Relaxed structures: KTa0.5Nb0.5O3/KTaO3 on SrTiO3(001)

Each layer is strained to the substrate's lattice, and an alloy is one ordered cell. In a superlattice, the layers' middles were held while the interfaces relaxed.

A superlattice of the two layers (K24Nb5O72Ta19), relaxed in r2SCAN:
120
Lattice="5.524 0 0 0 5.524 0 0.0004 0 48.2927" pbc="T T T"
Ta 5.523 0 0.003
O 1.381 1.382 0.001
O 4.141 1.38 0.002
Ta 2.761 2.762 0
O 1.382 4.143 0.001
O 4.144 4.141 0.002
O 0 0 2.009
K 2.762 0 2.017
K 0 2.762 2.017
O 2.762 2.762 2.016
Nb 0 0 4.028
O 1.38 1.381 4.028
O 4.144 1.38 4.028
Ta 2.762 2.762 4.025
O 1.381 4.144 4.028
O 4.145 4.143 4.028
O 0 0 6.047
K 2.762 0 6.041
K 0 2.762 6.041
O 2.762 2.762 6.034
Ta 0 0 8.055
O 1.382 1.383 8.055
O 4.141 1.381 8.055
Nb 2.762 2.762 8.055
O 1.383 4.143 8.055
O 4.143 4.141 8.055
O 0 0 10.063
K 2.762 0 10.069
K 0 2.762 10.069
O 2.762 2.762 10.075
Nb 0 0 12.083
O 1.38 1.381 12.083
O 4.144 1.379 12.083
Ta 2.762 2.762 12.083
O 1.381 4.145 12.083
O 4.145 4.143 12.083
O 0 0 14.102
K 2.762 0 14.096
K 0 2.762 14.096
O 2.762 2.762 14.09
Ta 0 0 16.11
O 1.382 1.383 16.11
O 4.142 1.382 16.11
Nb 2.762 2.762 16.11
O 1.383 4.142 16.11
O 4.143 4.142 16.11
O 0 0 18.118
K 2.762 0 18.123
K 0 2.762 18.123
O 2.762 2.762 18.13
Nb 0 0 20.138
O 1.38 1.381 20.137
O 4.144 1.38 20.137
Ta 2.762 2.762 20.138
O 1.381 4.144 20.137
O 4.145 4.143 20.137
K 2.763 0 22.147
K 0.001 2.762 22.147
O 2.763 2.762 22.149
O 0 0 22.155
Ta 0.001 0 24.162
O 1.38 1.383 24.161
O 4.142 1.38 24.162
Ta 2.762 2.762 24.162
O 1.383 4.144 24.161
O 4.145 4.141 24.162
O 0.001 0 26.174
K 2.763 0 26.173
K 0 2.762 26.173
O 2.762 2.762 26.173
Ta 0 0 28.184
O 1.38 1.383 28.184
O 4.142 1.38 28.183
Ta 2.762 2.762 28.184
O 1.383 4.144 28.184
O 4.145 4.141 28.183
K 2.762 0 30.195
O 5.524 0 30.195
K 0.001 2.762 30.195
O 2.763 2.762 30.195
Ta 0 0 32.206
O 1.379 1.383 32.205
O 4.141 1.379 32.207
Ta 2.762 2.762 32.206
O 1.384 4.145 32.205
O 4.146 4.141 32.207
O 0.001 0 34.217
K 2.762 0 34.217
K 0 2.762 34.217
O 2.762 2.762 34.217
Ta 0 0 36.227
O 1.379 1.383 36.228
O 4.141 1.379 36.227
Ta 2.762 2.762 36.227
O 1.384 4.145 36.228
O 4.146 4.141 36.227
K 2.762 0 38.238
O 5.524 0 38.238
K 0 2.762 38.238
O 2.763 2.762 38.238
Ta 0 0 40.25
O 1.38 1.382 40.249
O 4.142 1.379 40.25
Ta 2.762 2.762 40.249
O 1.383 4.144 40.249
O 4.145 4.141 40.25
O 0.001 0 42.26
K 2.763 0 42.261
K 0 2.762 42.261
O 2.762 2.762 42.26
Ta 0 0 44.272
O 1.38 1.382 44.272
O 4.142 1.379 44.271
Ta 2.762 2.762 44.272
O 1.383 4.144 44.272
O 4.145 4.141 44.271
O 0 0 46.283
K 2.762 0 46.283
K 0 2.762 46.283
O 2.763 2.762 46.283
